Relaxed surfaces of NiRh3 (I4/mmm)

Miller indices refer to the conventional cell with roughly a = 3.7 Å, c = 7.4 Å. A slab's termination, or an adsorbate's site, needn't be the most stable one. Unless it was free, the lattice is the bulk crystal's, which may come from another functional.

A (112) slab (5 Ni and 15 Rh atoms, net moment 4.4 μB), relaxed in PBEsol:
20
Lattice="4.5555 0 0 0 5.2452 0 0 0 22.9176" pbc="T T F"
Rh 1.487 0 7.232
Rh 3.795 1.325 7.198
Ni 1.502 2.623 7.224
Rh 3.795 3.92 7.198
Ni 4.544 0 9.321
Rh 2.28 1.317 9.313
Rh 0.007 2.623 9.328
Rh 2.28 3.929 9.313
Rh 3.046 0 11.459
Rh 0.768 1.311 11.459
Ni 3.046 2.623 11.459
Rh 0.768 3.934 11.459
Ni 1.547 0 13.596
Rh 3.811 1.317 13.605
Rh 1.529 2.623 13.589
Rh 3.811 3.929 13.605
Rh 0.049 0 15.685
Rh 2.296 1.325 15.72
Ni 0.034 2.623 15.693
Rh 2.296 3.92 15.72

A (111) slab (18 Ni and 54 Rh atoms, net moment 15.5 μB), relaxed in PBEsol:
72
Lattice="5.2452 0 0 0 15.7959 0 0 0 25.472" pbc="T T F"
Rh 1.318 5.642 7.287
Rh 3.927 5.642 7.287
Rh 0 3.482 7.888
Ni 2.623 3.506 7.853
Ni 0 11.32 7.941
Rh 2.623 11.33 7.929
Rh 1.324 1.349 8.435
Rh 3.921 1.349 8.435
Rh 1.294 9.202 8.446
Rh 3.952 9.202 8.446
Ni 0 7.05 8.998
Rh 2.623 7.038 9.047
Rh 0 14.932 9.07
Ni 2.623 14.944 9.059
Rh 1.308 12.772 9.568
Rh 3.937 12.772 9.568
Rh 1.314 4.838 9.673
Rh 3.931 4.838 9.673
Ni 0 2.627 10.302
Rh 2.623 2.645 10.297
Rh 0 10.535 10.294
Ni 2.623 10.529 10.275
Rh 1.318 0.442 10.864
Rh 3.928 0.442 10.864
Rh 1.31 8.316 10.903
Rh 3.936 8.316 10.903
Rh 0 6.131 11.532
Ni 2.623 6.133 11.526
Ni 0 14.042 11.48
Rh 2.623 14.043 11.489
Rh 1.311 3.954 12.129
Rh 3.934 3.954 12.129
Rh 1.312 11.86 12.099
Rh 3.933 11.86 12.099
Rh 0 1.772 12.736
Ni 2.623 1.772 12.736
Ni 0 9.67 12.736
Rh 2.623 9.67 12.736
Rh 1.311 15.386 13.343
Rh 3.934 15.386 13.343
Rh 1.312 7.48 13.373
Rh 3.933 7.48 13.373
Rh 0 13.209 13.94
Ni 2.623 13.207 13.946
Ni 0 5.298 13.992
Rh 2.623 5.296 13.983
Rh 1.318 3.102 14.608
Rh 3.928 3.102 14.608
Rh 1.31 11.024 14.569
Rh 3.936 11.024 14.569
Ni 0 0.917 15.17
Rh 2.623 0.898 15.175
Rh 0 8.805 15.178
Ni 2.623 8.811 15.197
Rh 1.314 14.502 15.799
Rh 3.931 14.502 15.799
Rh 1.308 6.568 15.904
Rh 3.937 6.568 15.904
Rh 0 4.408 16.402
Ni 2.623 4.396 16.413
Rh 2.623 12.302 16.425
Ni 0 12.29 16.474
Rh 1.324 2.195 17.037
Rh 3.921 2.195 17.037
Rh 1.294 10.138 17.026
Rh 3.952 10.138 17.026
Ni 0 8.02 17.531
Rh 2.623 8.01 17.543
Ni 2.623 0.038 17.619
Rh 0 0.061 17.584
Rh 1.318 13.697 18.185
Rh 3.927 13.697 18.185

A (110) slab (4 Ni and 12 Rh atoms, net moment 4.1 μB), relaxed in PBEsol with the first 8 atoms held:
16
Lattice="4.5555 0 0 -1.5359 4.2888 0 0 0 23.519" pbc="T T F"
Rh 2.278 0 9.793
Rh -0.768 2.144 9.793
Rh 0 0 11.104
Ni 1.51 2.144 11.104
Rh 2.278 0 12.415
Rh -0.768 2.144 12.415
Ni 0 0 13.726
Rh 1.51 2.144 13.726
Rh 2.278 0 7.252
Rh -0.768 2.144 7.252
Ni 0 0 8.418
Rh 1.51 2.144 8.49
Rh 2.278 0 15.111
Rh -0.768 2.144 15.111
Rh 0 0 16.212
Ni 1.51 2.144 16.218

A (213) slab (16 Ni and 48 Rh atoms, net moment 13.8 μB), relaxed in PBEsol:
64
Lattice="8.2933 0 0 -1.6587 8.9588 0 0 0 25.3743" pbc="T T F"
Ni 0.118 0.014 7.392
Rh 0.89 2.451 7.62
Rh 0.032 6.972 7.634
Rh 2.518 0.481 7.957
Rh 1.693 4.97 7.958
Rh 3.34 2.92 8.256
Rh 2.507 7.415 8.257
Ni 4.976 0.929 8.595
Ni 4.15 5.415 8.594
Rh 4.957 7.868 8.837
Rh 5.774 3.378 8.904
Rh 7.423 1.405 9.218
Rh 6.6 5.875 9.223
Rh -0.027 3.864 9.527
Rh -0.83 8.321 9.621
Ni 1.654 1.858 9.958
Ni 0.832 6.315 9.958
Rh 2.495 4.311 10.288
Rh 1.687 8.787 10.312
Rh 4.162 2.296 10.642
Rh 3.337 6.776 10.639
Rh 4.981 4.766 10.947
Rh 5.827 0.279 10.96
Ni 6.652 2.763 11.303
Ni 5.819 7.242 11.314
Rh 0.011 0.753 11.648
Rh -0.83 5.231 11.625
Rh 0.821 3.225 11.994
Rh -0.001 7.7 12.008
Rh 2.488 1.225 12.342
Rh 1.653 5.698 12.349
Ni 3.313 3.69 12.68
Ni 2.493 8.159 12.694
Rh 4.976 1.666 13.032
Rh 4.152 6.152 13.025
Rh 5.806 4.149 13.367
Rh 4.984 8.625 13.38
Rh 7.453 2.138 13.726
Rh 6.635 6.618 13.749
Ni 0.812 0.128 14.072
Ni -0.013 4.608 14.06
Rh 1.637 2.612 14.415
Rh 0.824 7.083 14.427
Rh 3.302 0.595 14.732
Rh 2.469 5.074 14.735
Rh 4.118 3.062 15.062
Rh 3.31 7.539 15.086
Ni 5.81 1.033 15.416
Ni 4.973 5.534 15.416
Rh 6.635 3.528 15.753
Rh 5.832 7.986 15.847
Rh 0.041 1.485 16.156
Rh -0.794 5.974 16.151
Rh 0.849 3.981 16.538
Rh 0.031 8.472 16.47
Ni 2.488 1.962 16.779
Ni 1.656 6.435 16.78
Rh 3.299 4.434 17.118
Rh 2.465 8.93 17.119
Rh 4.946 2.41 17.417
Rh 4.112 6.879 17.416
Rh 5.773 4.877 17.741
Rh 6.574 0.44 17.754
Ni 7.346 2.876 17.982
